Relaxed surfaces of CdSeZn3S3 (R3m)

Miller indices refer to the conventional cell with roughly a = 7.8 Å, c = 9.6 Å. A slab's termination, or an adsorbate's site, needn't be the most stable one. Unless it was free, the lattice is the bulk crystal's, which may come from another functional.

A (01-12) slab (3 Cd, 9 S, 3 Se and 9 Zn atoms), relaxed in r2SCAN with the first 8 atoms held:
24
Lattice="5.5787 0 0 0 7.9021 0 0 0 24.3735" pbc="T T F"
Se 1.482 3.951 11.128
Zn 2.846 1.927 11.221
Zn 2.846 5.975 11.221
S 1.495 0 11.313
Zn 5.575 0 13.142
S 4.15 1.874 13.182
Cd 5.572 3.951 13.245
S 4.15 6.028 13.182
Se 1.558 0 6.943
S 1.348 3.951 7.26
Zn 2.478 2.045 7.767
Zn 2.478 5.857 7.767
Cd 0.108 0 9.131
Zn 5.566 3.951 9.146
S 4.186 2.049 9.29
S 4.186 5.853 9.29
Se 1.513 0 15.087
Zn 2.89 2.025 15.204
Zn 2.89 5.877 15.204
S 1.525 3.951 15.251
Zn 5.294 3.951 16.637
Cd 5.18 0 16.807
S 4.077 2.139 17.19
S 4.077 5.763 17.19

A (11-20) slab (3 Cd, 9 S, 3 Se and 9 Zn atoms), relaxed in r2SCAN:
24
Lattice="5.5787 0 0 -0.0354 7.8769 0 0 0 26.1352" pbc="T T F"
S 1.019 3.494 6.967
Zn 2.764 2.783 7.879
Se 3.971 5.676 8.871
Zn 0.155 3.969 9.003
S 4.225 2.042 9.316
Cd 5.334 7.698 9.413
S 1.474 3.921 10.992
Zn 2.881 5.811 11.044
Zn 2.732 1.961 11.118
S 1.498 7.799 11.172
Se 4.174 1.807 13.068
Cd 0.047 3.965 13.068
S 4.119 5.971 13.068
Zn 0.087 7.744 13.068
Zn 2.732 1.961 15.017
S 1.498 7.799 14.963
S 1.474 3.921 15.144
Zn 2.881 5.811 15.091
Cd 5.334 7.698 16.722
S 4.225 2.042 16.819
Zn 0.155 3.969 17.133
Se 3.971 5.676 17.264
Zn 2.764 2.783 18.257
S 1.019 3.494 19.168

A (01-12) slab (3 Cd, 9 S, 3 Se and 9 Zn atoms), relaxed in r2SCAN with the first 8 atoms held:
24
Lattice="5.5787 0 0 0 7.9021 0 0 0 24.3669" pbc="T T F"
Zn 5.575 0 11.128
S 4.15 1.874 11.168
Cd 5.572 3.951 11.232
S 4.15 6.028 11.168
Se 1.5 0 13.053
Zn 2.864 2.024 13.146
Zn 2.864 5.878 13.146
S 1.513 3.951 13.238
S 4.036 2.049 7.167
S 4.036 5.853 7.167
Cd 5.302 0 7.596
Zn 5.119 3.951 7.679
Se 1.483 3.951 9.085
Zn 2.867 1.915 9.166
Zn 2.867 5.987 9.166
S 1.51 0 9.305
S 4.221 2.083 15.059
S 4.221 5.819 15.059
Zn 0.084 3.951 15.157
Cd 0.072 0 15.291
Zn 2.529 1.985 16.595
Zn 2.529 5.917 16.595
Se 1.343 3.951 17.247
S 1.651 0 17.259

A (10-11) slab (3 Cd, 9 S, 3 Se and 9 Zn atoms), relaxed in r2SCAN with the first 14 atoms held:
24
Lattice="5.5787 0 0 0.0177 5.5787 0 0 0 31.1161" pbc="T T F"
S 1.495 1.442 11.474
S 4.15 4.088 11.474
Zn 2.846 0.012 12.769
Zn 5.575 2.733 12.769
S 4.15 1.433 14.12
Se 1.5 4.092 14.132
Cd 5.572 0.007 15.631
Zn 2.864 2.724 15.627
S 1.513 1.424 17.052
S 4.168 4.07 17.052
Zn 0.014 2.715 18.347
Zn 2.882 5.573 18.347
S 4.168 1.416 19.699
Se 1.518 4.074 19.711
Zn 2.851 0.001 8.326
Se 1.38 3.906 8.387
S 4.256 1.58 8.596
Cd 0.065 5.535 10.018
Zn 2.832 2.758 10.053
Zn 2.89 2.695 21.203
Cd 0.021 5.571 21.241
S 1.658 1.327 22.682
S 4.052 4.128 22.684
Zn 0.104 2.771 22.846

A (10-14) slab (5 Cd, 15 S, 5 Se and 15 Zn atoms), relaxed in r2SCAN with the first 12 atoms held:
40
Lattice="7.9021 0 0 0 9.6729 0 0 0 25.8134" pbc="T T F"
Zn 2.024 6.458 11.733
Zn 5.878 6.458 11.733
S 2.077 8.811 11.809
S 5.825 8.811 11.809
Se 0 5.59 12.789
Zn 0 3.15 12.897
S 3.951 5.748 12.887
Cd 3.951 3.232 12.959
Zn 1.927 0.002 14.004
Zn 5.975 0.002 14.004
S 1.874 2.355 14.08
S 6.028 2.355 14.08
S 6.218 2.436 7.148
Zn 5.915 0.343 7.741
Se 0.099 8.765 7.978
S 3.889 9.117 8.319
Cd 4.009 6.758 8.703
Zn 7.802 6.632 8.848
Zn 6.032 3.145 9.204
S 1.895 5.601 9.496
S 5.966 5.519 9.57
Zn 1.876 3.36 10.001
Se 3.976 2.391 10.473
Cd 0.03 9.573 10.468
Zn 3.939 9.595 10.583
S 7.834 2.453 10.673
Zn 3.831 6.306 15.137
Se 3.94 8.793 15.149
S 0.005 8.929 15.138
Cd 0.256 6.368 15.248
S 5.87 5.505 16.113
Zn 2.041 3.237 16.307
Zn 5.951 3.094 16.384
S 2.184 5.57 16.5
Zn 7.595 0.318 17.136
Cd 4.379 0.336 17.402
S 3.976 2.688 17.514
Se 0.072 2.55 17.64
Zn 5.976 7.039 17.598
S 6.249 8.857 18.69

A (11-20) slab (6 Cd, 18 S, 6 Se and 18 Zn atoms), relaxed in r2SCAN:
48
Lattice="7.877 0 0 0.0502 11.1574 0 0 0 26.4355" pbc="T T F"
S 0.032 4.008 7.096
S 3.898 4.271 7.257
Zn 5.868 3.307 7.681
Zn 2.008 3.175 7.757
Cd 0.028 5.691 9.049
Se 5.81 7.182 9.05
Se 5.801 1.36 9.18
Zn 3.911 5.698 9.159
S 2.076 7.07 9.193
S 2.054 1.4 9.275
Cd 0.04 0.07 9.751
Zn 3.869 0.161 9.856
S 3.958 4.057 11.045
Zn 1.98 8.197 11.134
Zn 1.956 2.869 11.248
S 7.85 4.106 11.205
Zn 5.939 8.179 11.191
S 3.953 9.567 11.233
Zn 5.917 2.785 11.309
S 7.893 9.53 11.464
Cd 4.002 5.442 13.114
Zn 7.829 5.441 13.118
Se 1.863 1.374 13.177
S 5.99 1.382 13.202
S 6.015 6.96 13.233
Se 1.888 6.952 13.258
Cd 4.027 11.021 13.321
Zn 7.854 11.02 13.318
S 7.868 3.952 14.971
Zn 5.942 8.364 15.126
Zn 5.914 2.6 15.244
S 3.927 3.989 15.202
Zn 1.981 8.448 15.188
S 7.875 9.685 15.23
Zn 1.955 2.619 15.302
S 3.983 9.636 15.391
Zn 3.894 5.739 16.58
Cd 0.065 5.649 16.684
S 2.051 1.491 17.242
S 2.079 6.979 17.16
Zn 3.886 0.119 17.276
Se 5.827 6.938 17.255
Cd 0.003 0.113 17.387
Se 5.785 1.603 17.385
Zn 2.033 8.754 18.678
Zn 5.893 8.886 18.754
S 3.923 9.85 19.179
S 0.057 9.586 19.339
